Relaxed point defects in SrAu2P4 (Fddd)

Each is one defect in a periodic cell, named by the atoms that it adds and removes. Nearby atoms may have rearranged, and its site needn't be the most stable one. Unless it was free, the lattice is the bulk crystal's, which may come from another functional.

One Sr vacancy (Au16P32Sr7, charge -2), relaxed in r2SCAN:
55
Lattice="6.1818 -9.1842 0 -6.1818 -9.1842 0 3.0909 0 -10.9994" pbc="T T T"
Au 2.384 -10.329 -10.059
Au 5.349 -5.732 -10.057
P 4.37 -11.597 -9.973
P 0.358 -9.146 -9.978
P 6.557 -8.974 -9.952
P 1.168 -7.098 -9.952
P 7.367 -6.928 -9.978
P 3.358 -4.472 -9.97
Au 2.348 -1.067 -9.954
P 3.475 -13.616 -9.941
Au -0.792 -5.804 -9.943
P 4.251 -2.453 -9.948
Sr 0.775 -3.435 -8.261
Sr 0.776 -12.623 -8.237
Sr 3.866 -8.043 -8.247
Au 2.344 -14.996 -6.563
P 4.254 -13.626 -6.569
Au -0.8 -10.246 -6.555
P 1.173 -8.981 -6.554
P 6.566 -7.096 -6.553
P 3.486 -2.447 -6.565
P 3.367 -11.604 -6.532
P 7.361 -9.148 -6.519
P 0.377 -6.93 -6.519
P 4.37 -4.47 -6.535
Au 5.343 -10.331 -6.435
Au 2.386 -5.731 -6.441
Au -2.316 -8.047 -4.556
P -0.316 -15.984 -4.486
P -1.167 -13.944 -4.456
Au 0.784 -12.638 -4.455
P -3.413 -11.399 -4.492
P 2.72 -11.31 -4.454
P -4.271 -9.368 -4.46
P 1.859 -9.274 -4.485
Au 3.868 -8.045 -4.515
P -0.375 -6.709 -4.465
P -1.245 -4.682 -4.489
Au 0.764 -3.452 -4.528
Sr 2.322 -14.986 -2.768
Sr -0.79 -10.309 -2.806
Sr 2.322 -5.749 -2.762
Sr 5.434 -10.307 -2.723
Au 3.858 -12.639 -1.059
P 1.922 -11.299 -1.062
P -3.444 -9.368 -1.054
P -0.37 -4.767 -1.062
Au 0.778 -17.226 -0.964
P -1.169 -15.885 -1.048
P -0.288 -13.862 -1.036
Au -2.305 -12.634 -0.997
P -4.313 -11.396 -1.034
P 2.792 -9.267 -1.037
Au 0.772 -8.046 -1.005
P -1.233 -6.802 -1.034

One Au vacancy (Au15P32Sr8, charge +1), relaxed in r2SCAN:
55
Lattice="6.1818 -9.1842 0 -6.1818 -9.1842 0 3.0909 0 -10.9994" pbc="T T T"
P 3.41 -13.651 -10.001
P 4.288 -11.625 -9.989
Au 2.333 -10.317 -10.005
P 6.52 -9.064 -9.96
P 7.362 -7.023 -9.974
Au -0.785 -5.733 -10.011
Au 5.387 -5.744 -10.016
P 3.429 -4.436 -9.961
P 4.31 -2.414 -9.983
Au 2.334 -1.131 -10.027
P 0.356 -9.042 -9.928
P 1.199 -7.002 -9.913
Sr 0.763 -12.633 -8.327
Sr -2.308 -8.026 -8.327
Sr 0.779 -3.432 -8.323
Sr 3.861 -8.055 -8.23
P 0.402 -16.158 -6.533
Au 2.344 -14.829 -6.522
P 4.386 -13.631 -6.544
P 3.577 -11.585 -6.515
Au -0.784 -10.416 -6.496
P 1.171 -9.105 -6.52
P 4.183 -4.494 -6.524
P 3.368 -2.447 -6.544
Au 5.557 -10.294 -6.419
P 7.542 -8.946 -6.437
P 0.225 -7.127 -6.423
Au 2.19 -5.768 -6.426
Au 0.778 -12.631 -4.563
P -0.348 -15.899 -4.479
P -1.224 -13.886 -4.47
P 2.778 -11.376 -4.469
P -3.476 -11.275 -4.48
P 1.923 -9.356 -4.467
Au 3.885 -8.046 -4.541
P -1.195 -4.84 -4.47
Au 0.762 -3.47 -4.512
P -4.227 -9.264 -4.386
P -0.49 -6.873 -4.394
Sr 2.347 -15.109 -2.803
Sr -0.798 -10.106 -2.831
Sr 5.388 -10.371 -2.718
Sr 2.323 -5.728 -2.742
P -1.215 -15.947 -1.061
P -0.32 -13.925 -1.094
Au -2.273 -12.601 -1.059
P 1.861 -11.351 -1.08
P -4.25 -11.322 -1.059
Au 0.757 -17.234 -0.971
Au 3.824 -12.661 -1.033
P -3.414 -9.281 -1.013
P 2.755 -9.33 -1.048
Au 0.786 -8.034 -0.95
P -1.194 -6.757 -0.993
P -0.353 -4.72 -1.036

One Au vacancy (Au15P32Sr8, charge -1), relaxed in r2SCAN:
55
Lattice="6.1818 -9.1842 0 -6.1818 -9.1842 0 3.0909 0 -10.9994" pbc="T T T"
P 3.418 -13.641 -9.982
P 4.307 -11.619 -9.982
Au 2.338 -10.324 -10.015
Au -0.782 -5.739 -10.004
Au 5.389 -5.74 -9.984
P 3.418 -4.45 -9.968
P 4.317 -2.43 -9.977
Au 2.351 -1.129 -9.986
P 0.347 -9.057 -9.946
P 6.536 -9.059 -9.932
P 1.196 -7.023 -9.926
P 7.372 -7.011 -9.947
Sr 0.792 -12.621 -8.269
Sr 0.762 -3.433 -8.257
Sr 3.865 -8.052 -8.192
Sr -2.319 -8.014 -8.229
Au 2.301 -14.87 -6.514
P 4.315 -13.657 -6.526
P 3.508 -11.603 -6.487
Au -0.762 -10.376 -6.525
P 1.196 -9.071 -6.534
P 6.537 -7.008 -6.536
P 4.226 -4.482 -6.485
P 3.42 -2.425 -6.524
Au 5.49 -10.315 -6.415
P 7.464 -9.006 -6.441
P 0.266 -7.071 -6.435
Au 2.231 -5.749 -6.43
P -0.371 -15.934 -4.479
Au 0.773 -12.648 -4.465
P -3.46 -11.298 -4.452
P 1.901 -9.341 -4.473
Au 3.861 -8.052 -4.521
Au 0.777 -3.45 -4.541
P -1.214 -13.902 -4.427
P 2.744 -11.373 -4.433
P -4.173 -9.226 -4.375
P -0.457 -6.841 -4.369
P -1.179 -4.771 -4.449
Sr 2.554 -15.469 -3.111
Sr -1.009 -9.781 -3.117
Sr 5.463 -10.334 -2.786
Sr 2.274 -5.741 -2.776
P -0.319 -13.907 -1.078
Au 3.835 -12.677 -1.053
Au -2.275 -12.588 -1.057
P 1.886 -11.354 -1.073
P -4.267 -11.331 -1.062
P -0.348 -4.741 -1.054
Au 0.743 -17.204 -0.967
P -1.228 -15.92 -1.035
P -3.451 -9.282 -1.023
P 2.787 -9.339 -1.025
Au 0.802 -8.07 -0.951
P -1.175 -6.785 -1.002

One P vacancy (Au16P31Sr8, charge +1), relaxed in r2SCAN:
55
Lattice="6.1818 -9.1842 0 -6.1818 -9.1842 0 3.0909 0 -10.9994" pbc="T T T"
P 0.808 -7.994 -10.469
Au 2.348 -9.93 -10.056
Au -0.746 -6.067 -10.058
P 3.592 -13.664 -9.97
P 4.179 -11.53 -9.984
Au 5.417 -5.715 -9.988
Au 2.332 -1.115 -9.977
P 6.531 -9.028 -9.945
P 7.39 -6.997 -9.93
P 3.438 -4.449 -9.899
P 4.301 -2.396 -9.876
Sr 0.831 -12.591 -8.261
Sr 0.719 -3.446 -8.292
Sr 4.017 -8.05 -8.092
Sr -2.452 -7.973 -8.105
Au -0.797 -10.32 -6.551
P 1.199 -9.066 -6.621
P 0.354 -7.015 -6.641
Au 2.328 -5.736 -6.575
P 0.36 -16.181 -6.464
P 4.306 -13.641 -6.536
P 3.454 -11.613 -6.538
P 7.373 -9.037 -6.492
P 4.303 -4.453 -6.522
P 3.41 -2.427 -6.521
Au 2.308 -14.877 -6.431
Au 5.424 -10.341 -6.437
Au -2.269 -8.024 -4.557
P -0.286 -6.749 -4.551
Au 0.757 -12.646 -4.524
P 2.722 -11.354 -4.484
P 1.854 -9.323 -4.529
Au 3.828 -8.05 -4.517
P -1.179 -4.725 -4.474
Au 0.774 -3.417 -4.48
P -1.237 -13.898 -4.435
P -3.429 -11.329 -4.439
P -4.261 -9.284 -4.444
P 5.787 -6.755 -4.415
Sr 2.311 -14.921 -2.824
Sr -0.748 -10.329 -2.82
Sr 5.446 -10.306 -2.723
Sr 2.303 -5.705 -2.724
P -3.352 -9.147 -1.088
P -1.23 -6.868 -1.129
Au 0.778 -17.198 -0.993
P -1.196 -15.929 -1.012
P -0.272 -13.932 -1.018
P 1.859 -11.27 -1.039
P 2.791 -9.272 -1.041
Au 0.808 -8.021 -1.038
Au -2.211 -12.587 -0.872
Au 3.781 -12.636 -0.915
P -4.121 -11.232 -0.893
P -0.473 -4.782 -0.933

One P vacancy (Au16P31Sr8, charge -1), relaxed in r2SCAN:
55
Lattice="6.1818 -9.1842 0 -6.1818 -9.1842 0 3.0909 0 -10.9994" pbc="T T T"
Au 1.859 -10.284 -10.581
Au 5.45 -5.757 -10.084
P 4.401 -2.412 -10.063
Au 2.395 -1.135 -10.073
P 3.404 -13.523 -9.95
P 3.935 -11.386 -10.014
P 6.559 -9.071 -9.975
P 7.425 -7.061 -9.944
Au -0.804 -5.633 -9.881
P 3.499 -4.411 -9.948
P 1.155 -6.88 -9.741
Sr 3.713 -8.222 -8.444
Sr 0.803 -12.615 -8.343
Sr 0.88 -3.515 -8.282
Sr -2.325 -7.939 -8.239
Au -0.795 -10.337 -6.568
P 1.184 -9.075 -6.572
P 7.377 -9.053 -6.566
P 6.495 -7.028 -6.553
P 4.309 -4.482 -6.574
P 3.429 -2.452 -6.578
Au 2.285 -14.918 -6.462
P 4.293 -13.676 -6.503
P 3.447 -11.636 -6.525
Au 5.409 -10.344 -6.526
P 0.356 -7.03 -6.491
Au 2.347 -5.785 -6.484
P -1.196 -13.916 -4.494
Au 0.817 -12.692 -4.518
P 2.766 -11.369 -4.452
P 1.869 -9.35 -4.495
P -4.325 -9.324 -4.486
Au -2.354 -8.049 -4.496
Au 3.834 -8.049 -4.539
P 5.815 -6.779 -4.473
Au 0.743 -3.454 -4.509
P 2.715 -2.177 -4.514
P -0.371 -6.793 -4.426
P -1.219 -4.751 -4.421
Sr -0.772 -10.383 -2.888
Sr 2.246 -5.762 -2.789
Sr 2.362 -14.966 -2.616
Sr 5.47 -10.175 -2.638
P -4.219 -11.402 -1.164
Au -2.325 -12.83 -1.106
P -0.273 -13.989 -1.028
P 1.794 -11.237 -1.02
P 2.686 -9.233 -1.046
P -0.374 -4.615 -0.996
P -0.859 -16.101 -0.919
Au 3.805 -12.505 -0.893
P -3.09 -9.543 -0.895
Au 0.701 -7.921 -0.916
P -1.286 -6.629 -0.83
Au -5.001 -8.133 -0.615

One interstitial Sr atom (Au16P32Sr9, charge +2), relaxed in r2SCAN:
57
Lattice="6.1818 -9.1842 0 -6.1818 -9.1842 0 3.0909 0 -10.9994" pbc="T T T"
Sr 0.911 -3.825 -10.93
P 4.387 -11.999 -10.093
Au 2.59 -10.442 -10.05
P 3.717 -4.411 -10.061
P 1.436 -6.962 -9.978
Au 5.542 -5.862 -9.958
P 3.421 -13.984 -9.903
P -1.706 -11.532 -9.924
P 6.427 -9.423 -9.864
P 0.703 -9.04 -9.934
P 7.31 -7.389 -9.853
Au -0.762 -6.068 -9.893
Au 2.399 -1.237 -9.927
Sr 0.721 -12.581 -8.263
Sr 3.828 -7.918 -8.238
Sr -2.475 -8.008 -8.002
Sr 0.693 -3.07 -7.564
P 3.254 -11.356 -6.642
P 4.092 -13.382 -6.471
P 0.995 -8.702 -6.536
P 6.54 -7.024 -6.501
P 0.108 -6.66 -6.517
Au 2.201 -5.6 -6.508
P 4.262 -4.488 -6.499
Au 2.219 -14.792 -6.406
P -2.687 -11.606 -6.398
Au -0.825 -10.191 -6.423
P 7.32 -9.072 -6.416
Au 5.2 -10.089 -6.323
P 2.349 -11.1 -4.683
Au 0.562 -12.591 -4.595
Au 3.78 -8.056 -4.565
P 1.655 -9.046 -4.47
Au -2.3 -7.941 -4.529
P 5.769 -6.83 -4.464
P -1.286 -13.997 -4.419
P -4.217 -9.286 -4.398
P -0.505 -6.445 -4.39
P -1.371 -4.376 -4.399
P -3.432 -11.345 -4.337
Au 0.71 -3.308 -4.332
Au 3.231 -12.57 -2.854
Sr 2.086 -15.457 -2.659
Sr -0.853 -10.294 -2.726
Sr 5.501 -10.058 -2.705
Sr 2.461 -5.927 -2.688
P 1.684 -11.528 -1.284
P 0.16 -4.68 -1.226
P -0.963 -6.631 -1.099
P -0.393 -14.283 -0.961
P -4.032 -11.298 -0.974
P 2.724 -9.575 -0.996
P -3.216 -9.269 -0.952
Au -2.211 -12.79 -0.912
Au 0.859 -8.132 -0.933
P 4.98 -7.14 -0.907
Au -5.32 -8.249 -0.678

One interstitial Sr atom (Au16P32Sr9, charge +3, atomic moments summing to 0.5 μB), loosely relaxed in r2SCAN:
57
Lattice="6.1818 -9.1842 0 -6.1818 -9.1842 0 3.0909 0 -10.9994" pbc="T T T"
Au 5.339 -5.905 -10.301
P 4.487 -11.881 -10.165
P 3.489 -13.839 -9.975
Au 2.589 -10.452 -10.043
P 6.439 -9.267 -9.937
P 7.248 -7.206 -9.889
Au -0.751 -5.995 -9.92
Au 2.352 -1.151 -9.877
P 0.586 -9.225 -9.843
P 1.307 -7.146 -9.838
P 4.361 -2.391 -9.809
P 3.485 -4.409 -9.649
Sr 0.734 -12.687 -8.285
Sr 3.872 -7.936 -8.213
Sr -2.396 -7.982 -8.012
Sr 0.752 -3.254 -7.621
P 3.308 -11.323 -6.718
P 0.444 -16.255 -6.534
P 4.116 -13.35 -6.489
P 7.425 -9.119 -6.455
P 0.942 -8.684 -6.529
Au 2.275 -14.8 -6.394
P -2.641 -11.7 -6.398
Au -0.824 -10.231 -6.437
Au 5.31 -10.139 -6.398
P 0.116 -6.621 -6.439
Au 2.27 -5.681 -6.394
P 4.336 -4.576 -6.437
P 2.365 -11.073 -4.776
Au 3.748 -8.048 -4.661
Au 0.642 -12.626 -4.634
P 1.63 -9.048 -4.492
Au -2.292 -7.9 -4.475
P 5.797 -6.92 -4.514
P -1.167 -14.062 -4.378
P -4.15 -9.32 -4.419
P -1.347 -4.304 -4.4
P -3.371 -11.385 -4.344
P -0.52 -6.379 -4.322
Au 0.727 -3.249 -4.328
Au 3.242 -12.485 -2.932
Sr 2.443 -5.863 -2.863
Sr 5.518 -9.846 -2.813
Sr 2.033 -15.381 -2.673
Sr -0.89 -10.298 -2.702
P 1.72 -11.419 -1.357
P 2.762 -9.462 -1.082
P -0.408 -14.13 -1.006
Au 0.823 -8.152 -0.986
P -1.192 -16.165 -0.923
Au -2.342 -12.789 -0.911
P -4.252 -11.403 -0.906
P -3.348 -9.402 -0.866
P -1.101 -6.776 -0.915
P 0.36 -5.103 -0.764
Au 0.828 -17.369 -0.619
Sr -2.088 -3.712 -0.149

One interstitial Au atom (Au17P32Sr8, charge +1), loosely relaxed in r2SCAN:
57
Lattice="6.1818 -9.1842 0 -6.1818 -9.1842 0 3.0909 0 -10.9994" pbc="T T T"
P 6.806 -9.024 -10.292
P 4.095 -11.598 -10.232
Au 2.191 -10.289 -10.081
Au 2.499 -1.182 -10.108
P 3.4 -13.649 -10.006
P 7.465 -6.973 -10.029
Au 5.451 -5.788 -10.009
Au -0.791 -5.693 -10.015
P 0.253 -8.999 -9.905
P 1.161 -6.989 -9.934
P 3.47 -4.536 -9.928
P 4.392 -2.529 -9.901
Au 5.501 -10.323 -8.914
Sr 0.806 -12.623 -8.171
Sr -2.324 -8.048 -8.189
Sr 3.718 -7.814 -8.162
Sr 0.927 -3.731 -8.143
Au 2.335 -14.921 -6.474
P 4.296 -13.619 -6.513
P 3.436 -11.586 -6.458
Au -0.794 -10.35 -6.472
P 1.162 -9.057 -6.523
P 7.409 -9.089 -6.48
P 6.568 -7.051 -6.525
P 0.33 -7.016 -6.467
P 4.313 -4.516 -6.477
P 3.449 -2.485 -6.502
Au 5.402 -10.311 -6.264
Au 2.329 -5.779 -6.322
P -0.331 -15.994 -4.462
Au 0.754 -12.658 -4.475
P 1.861 -9.306 -4.458
Au 3.872 -8.081 -4.534
Au -2.319 -8.049 -4.469
Au 0.778 -3.466 -4.478
P -1.19 -13.967 -4.416
P -3.416 -11.395 -4.432
P 2.692 -11.348 -4.413
P -4.264 -9.357 -4.41
P -0.37 -6.747 -4.406
P -1.218 -4.707 -4.438
Sr 2.331 -14.947 -2.767
Sr -0.797 -10.318 -2.777
Sr 5.446 -10.365 -2.737
Sr 2.327 -5.743 -2.736
P 2.745 -9.295 -1.259
P 1.927 -11.351 -1.228
P -1.173 -15.894 -1.122
P -0.292 -13.875 -1.112
Au 0.769 -17.225 -1.034
Au -2.279 -12.618 -1.036
Au 3.881 -12.646 -0.994
P -4.268 -11.38 -1.001
P -3.447 -9.321 -1.004
Au 0.763 -8.049 -0.994
P -1.203 -6.766 -1.004
P -0.331 -4.744 -1.002

One interstitial Au atom (Au17P32Sr8, charge +3), loosely relaxed in r2SCAN:
57
Lattice="6.1818 -9.1842 0 -6.1818 -9.1842 0 3.0909 0 -10.9994" pbc="T T T"
P 6.934 -8.891 -10.167
P 0.288 -9.124 -10.053
P 1.078 -7.071 -10.111
Au -0.757 -5.627 -10.075
P 3.443 -4.64 -10.054
P 4.328 -2.623 -10.05
Au 2.532 -1.17 -10.131
P 4.429 -11.256 -9.955
Au 2.363 -10.185 -10.048
Au 5.461 -5.83 -10.034
P 1.4 -16.009 -9.85
P 3.618 -13.323 -9.815
Sr 0.64 -12.645 -8.437
Au 5.886 -10.1 -8.391
Sr -2.103 -7.964 -8.324
Sr 3.577 -7.73 -8.29
Sr 0.959 -3.872 -8.173
P 3.437 -2.483 -6.621
Au 2.14 -15.308 -6.471
P 4.11 -14.01 -6.503
P 3.006 -12.121 -6.539
Au -0.803 -10.334 -6.52
P 1.204 -9.097 -6.546
P 0.415 -7.05 -6.497
P 4.353 -4.47 -6.481
P 6.18 -7.112 -6.397
P 6.586 -9.233 -6.232
Au 2.391 -5.774 -6.191
Au 4.755 -10.606 -5.957
Au 1.118 -12.71 -4.968
Au -2.426 -8.179 -4.819
P -4.347 -9.476 -4.603
Au 0.658 -3.609 -4.618
P 2.616 -2.305 -4.591
P -0.956 -13.689 -4.452
P -0.445 -6.941 -4.48
P -1.283 -4.924 -4.456
P 2.995 -11.184 -4.387
P 1.824 -9.312 -4.444
P -0.467 -15.841 -4.284
Au 3.679 -7.854 -4.313
Sr -0.77 -10.352 -2.872
Sr 2.351 -14.987 -2.781
Sr 5.587 -10.271 -2.639
Sr 2.384 -5.532 -2.608
P -1.227 -6.858 -1.158
P -4.232 -11.498 -1.118
P -3.469 -9.421 -1.133
P 2.886 -9.095 -1.128
P -0.382 -4.826 -1.122
Au 0.844 -17.163 -0.959
Au 3.945 -12.577 -0.984
Au -2.127 -12.524 -0.985
P 2.099 -11.131 -1.025
Au 0.822 -7.991 -1.008
P -0.967 -15.647 -0.911
P -0.063 -13.624 -0.934

One interstitial Au atom (Au17P32Sr8, charge -1), relaxed in r2SCAN:
57
Lattice="6.1818 -9.1842 0 -6.1818 -9.1842 0 3.0909 0 -10.9994" pbc="T T T"
P 3.926 -11.352 -10.359
Au 2.027 -10.1 -10.289
P 1.205 -15.961 -10.051
Au 5.312 -14.601 -10.05
P 3.297 -13.425 -10.127
P 6.576 -8.811 -10.095
Au 5.402 -5.546 -10.039
Au 2.332 -0.964 -10.008
P 0.159 -8.762 -9.911
P 1.067 -6.76 -9.918
P 3.438 -4.297 -9.928
P 4.273 -2.26 -9.896
Au 6.042 -11.262 -9.261
Sr 3.955 -8.222 -8.389
Sr 0.838 -12.565 -8.292
Sr -2.363 -7.945 -8.272
Sr 1.112 -4.202 -7.818
P 3.545 -11.797 -6.584
Au 5.502 -10.508 -6.573
P 1.257 -9.262 -6.565
P 7.432 -9.171 -6.575
Au 2.292 -15.02 -6.459
P 4.326 -13.854 -6.522
Au -0.76 -10.457 -6.463
P 6.536 -7.155 -6.545
P 4.46 -4.615 -6.481
P 3.503 -2.614 -6.478
P 0.546 -7.199 -6.433
Au 2.651 -6.123 -6.25
Au 0.894 -12.79 -4.499
P 2.869 -11.52 -4.516
P -4.287 -9.451 -4.491
P 1.977 -9.516 -4.514
Au -2.317 -8.169 -4.534
Au 3.937 -8.201 -4.538
Au 0.788 -3.596 -4.46
P -0.26 -16.106 -4.448
P -1.083 -14.056 -4.41
P -0.308 -6.955 -4.418
P -1.16 -4.914 -4.443
P 2.754 -2.307 -4.432
Sr -0.737 -10.375 -2.86
Sr 2.379 -5.795 -2.751
Sr 2.359 -14.964 -2.663
Sr 5.45 -10.393 -2.714
P 1.866 -11.137 -1.288
P -0.411 -13.767 -1.206
P 2.704 -9.09 -1.163
P -1.271 -15.784 -1.139
Au -2.379 -12.47 -1.064
Au 0.626 -17.145 -1.004
P -4.309 -11.156 -0.973
P -3.51 -9.107 -1.014
Au 0.676 -7.895 -0.988
P -1.244 -6.557 -0.973
P -0.394 -4.529 -0.988
Au 3.785 -12.463 -0.871

One interstitial Au atom (Au17P32Sr8, charge +2, atomic moments summing to 0.5 μB), loosely relaxed in r2SCAN:
57
Lattice="6.1818 -9.1842 0 -6.1818 -9.1842 0 3.0909 0 -10.9994" pbc="T T T"
P 6.873 -8.851 -10.161
P 1.108 -7.079 -10.086
Au 5.44 -5.78 -10.051
Au -0.747 -5.651 -10.079
Au 2.499 -1.117 -10.121
P 4.428 -11.311 -9.959
Au 2.372 -10.211 -10.018
P 0.305 -9.127 -10.029
P 3.41 -4.604 -10.029
P 4.294 -2.583 -10.023
P 1.373 -15.977 -9.911
P 3.603 -13.37 -9.864
Sr 0.645 -12.633 -8.419
Au 5.871 -10.145 -8.408
Sr -2.129 -7.967 -8.32
Sr 3.629 -7.745 -8.249
Sr 0.917 -3.869 -8.139
P 3.415 -2.47 -6.6
Au 2.211 -15.262 -6.497
P 4.17 -13.933 -6.534
P 3.023 -12.057 -6.535
Au -0.814 -10.337 -6.502
P 1.201 -9.115 -6.532
P 0.402 -7.077 -6.495
P 4.32 -4.466 -6.503
P 6.285 -7.124 -6.434
P 6.675 -9.257 -6.271
Au 2.368 -5.779 -6.192
Au 4.747 -10.493 -5.891
Au 1.12 -12.702 -5.003
Au -2.443 -8.198 -4.761
Au 0.684 -3.631 -4.58
P 2.629 -2.311 -4.555
P -0.937 -13.703 -4.5
P -4.373 -9.498 -4.509
P -0.461 -6.944 -4.483
P -1.277 -4.917 -4.467
P 1.839 -9.308 -4.429
Au 3.712 -7.866 -4.368
P -0.431 -15.848 -4.345
P 2.974 -11.207 -4.337
Sr -0.75 -10.418 -2.899
Sr 2.345 -14.97 -2.808
Sr 5.575 -10.279 -2.621
Sr 2.393 -5.573 -2.632
P -4.246 -11.488 -1.09
P -3.456 -9.422 -1.11
P 2.879 -9.11 -1.143
P -1.228 -6.851 -1.145
P -0.387 -4.815 -1.106
Au 0.86 -17.155 -0.96
P -0.971 -15.664 -0.966
P -0.086 -13.633 -0.982
Au 3.921 -12.586 -1
Au -2.159 -12.545 -0.977
P 2.066 -11.145 -1.033
Au 0.812 -8.001 -1.034

One interstitial P atom (Au16P33Sr8, charge +1), relaxed in r2SCAN:
57
Lattice="6.1818 -9.1842 0 -6.1818 -9.1842 0 3.0909 0 -10.9994" pbc="T T T"
P 4.091 -11.366 -10.431
P 6.766 -9.294 -10.434
Au 2.116 -10.222 -10.229
Au 2.557 -1.256 -10.232
Au -0.732 -5.561 -9.954
P 3.509 -13.448 -9.905
P 0.185 -8.963 -9.891
P 7.327 -7.213 -9.903
P 1.133 -6.97 -9.916
Au 5.383 -5.922 -9.945
P 3.504 -4.53 -9.911
P 4.468 -2.542 -9.895
P 5.434 -10.335 -9.02
Sr 0.84 -12.586 -8.132
Sr -2.381 -8.102 -8.147
Sr 3.666 -7.926 -8.11
Sr 0.985 -3.584 -8.119
P 4.329 -13.699 -6.484
P 3.483 -11.668 -6.488
Au -0.791 -10.331 -6.454
P 1.171 -9.066 -6.536
P 0.351 -7.021 -6.468
P 6.512 -6.999 -6.467
P 3.447 -2.437 -6.478
Au 2.326 -14.935 -6.446
Au 5.427 -10.347 -6.369
P 7.371 -9.028 -6.43
P 4.305 -4.469 -6.441
Au 2.329 -5.747 -6.334
Au 0.757 -12.642 -4.466
P 2.724 -11.384 -4.473
P 1.906 -9.338 -4.496
Au -2.289 -8.042 -4.451
Au 3.861 -8.034 -4.519
Au 0.778 -3.472 -4.482
P -0.358 -15.925 -4.392
P -1.215 -13.896 -4.366
P -3.455 -11.347 -4.426
P -4.259 -9.294 -4.395
P -0.321 -6.784 -4.39
P -1.192 -4.757 -4.4
Sr 5.464 -10.346 -2.924
Sr -0.827 -10.325 -2.818
Sr 2.314 -14.976 -2.716
Sr 2.336 -5.704 -2.721
P 1.977 -11.359 -1.394
P 2.711 -9.3 -1.4
Au 0.716 -17.248 -0.991
P -1.223 -15.926 -0.955
P -0.291 -13.912 -0.962
Au -2.251 -12.619 -0.991
Au 3.926 -12.63 -1.024
P -4.246 -11.375 -1.014
P -3.468 -9.302 -1.008
Au 0.749 -8.051 -1.011
P -1.204 -6.757 -0.98
P -0.306 -4.746 -0.985

One interstitial P atom (Au16P33Sr8, charge +3), relaxed in r2SCAN:
57
Lattice="6.1818 -9.1842 0 -6.1818 -9.1842 0 3.0909 0 -10.9994" pbc="T T T"
P 0.637 -9.011 -10.184
Au -0.697 -5.769 -10.183
Au 2.491 -10.4 -10.123
P 1.356 -6.94 -10.085
P 4.299 -11.883 -9.962
P -1.89 -11.382 -9.979
P 6.208 -9.373 -9.986
P 6.896 -7.292 -9.983
P 3.416 -4.23 -9.953
P 3.384 -13.89 -9.934
Au 5.24 -5.679 -9.916
Au 2.317 -0.927 -9.785
P 1.916 -17.258 -8.258
Sr 0.767 -12.509 -8.299
Sr -1.372 -7.998 -8.232
Sr 3.684 -8.027 -8.236
Sr 0.779 -3.606 -8.195
Au 2.287 -15.152 -6.696
P 4.287 -13.911 -6.566
P 3.418 -11.874 -6.579
P -2.759 -11.384 -6.571
Au 5.231 -10.414 -6.62
P 6.883 -8.802 -6.529
P 6.203 -6.713 -6.49
P 4.337 -4.203 -6.518
P 1.375 -9.145 -6.397
Au -0.689 -10.283 -6.328
P 0.687 -7.064 -6.308
Au 2.518 -5.658 -6.35
P -4.381 -9.12 -4.667
Au -2.322 -8.012 -4.719
Au 0.682 -3.424 -4.647
P 2.538 -1.993 -4.579
P 2.901 -11.545 -4.456
P -1.184 -4.853 -4.492
P -0.437 -15.641 -4.371
P -1.311 -13.604 -4.395
Au 0.785 -12.543 -4.418
P 2.123 -9.479 -4.37
Au 3.948 -7.994 -4.394
P -0.304 -6.861 -4.374
Sr 2.313 -14.978 -2.803
Sr -0.841 -10.295 -2.783
Sr 2.27 -5.647 -2.788
Sr 5.428 -10.43 -2.718
P -3.384 -9.214 -1.164
Au 3.822 -12.759 -1.06
P 1.744 -11.656 -1.083
P -4.253 -11.231 -1.066
P 2.69 -9.658 -1.115
P -0.97 -6.637 -1.119
P -0.235 -4.556 -1.071
P -0.531 -14.107 -0.958
Au 0.887 -8.099 -1.033
Au 0.76 -17.277 -0.858
Au -2.395 -12.676 -0.919
P 4.896 -6.971 -0.862

One interstitial P atom (Au16P33Sr8, charge -1), loosely relaxed in r2SCAN:
57
Lattice="6.1818 -9.1842 0 -6.1818 -9.1842 0 3.0909 0 -10.9994" pbc="T T T"
P 6.546 -8.834 -10.065
P 1.176 -6.969 -10.063
Au -0.591 -5.396 -10.146
Au 2.282 -1.033 -10.082
P 3.561 -13.357 -9.988
P 4.295 -11.29 -9.98
Au 2.226 -10.172 -10.047
P 0.198 -8.962 -10.013
Au 5.359 -5.644 -10.019
P 3.339 -4.456 -10.023
P 4.208 -2.432 -10.046
P 1.217 -15.985 -9.944
Sr -2.15 -7.302 -8.455
Sr 3.846 -8.007 -8.257
Sr 0.629 -12.537 -8.235
Sr 0.96 -3.285 -8.168
P -3.553 -9.684 -7.577
P 3.244 -11.639 -6.59
Au -0.933 -10.333 -6.591
P 1.015 -9.046 -6.596
P 0.291 -6.972 -6.564
P 3.56 -2.802 -6.617
P 4.095 -13.672 -6.549
Au 2.126 -14.963 -6.4
Au 5.243 -10.42 -6.45
P 6.413 -7.161 -6.391
Au 2.334 -5.875 -6.379
P 4.442 -4.871 -6.368
P 7.225 -9.226 -6.284
Au -2.417 -8.161 -4.564
Au 0.696 -3.579 -4.595
P 2.762 -2.468 -4.563
Au 0.739 -12.748 -4.452
P 2.629 -11.339 -4.502
P 1.765 -9.314 -4.542
Au 3.799 -8.144 -4.454
P -0.526 -6.77 -4.539
P -1.343 -4.73 -4.498
P -1.134 -14.169 -4.278
P -4.27 -9.618 -4.316
P 5.887 -7.038 -4.26
Sr -0.761 -10.321 -2.854
Sr 2.36 -14.909 -2.752
Sr 2.363 -5.679 -2.764
Sr 5.398 -10.341 -2.635
P -1.287 -6.725 -1.154
P -0.234 -13.668 -1.052
P -4.329 -11.368 -1.094
P 1.924 -11.083 -1.059
P -3.527 -9.304 -1.106
P 2.76 -9.051 -1.138
Au 0.712 -7.928 -1.131
P -0.431 -4.687 -1.114
Au 0.726 -17.124 -1.025
P -1.14 -15.681 -1.003
Au -2.28 -12.503 -1.01
Au 3.826 -12.489 -0.963
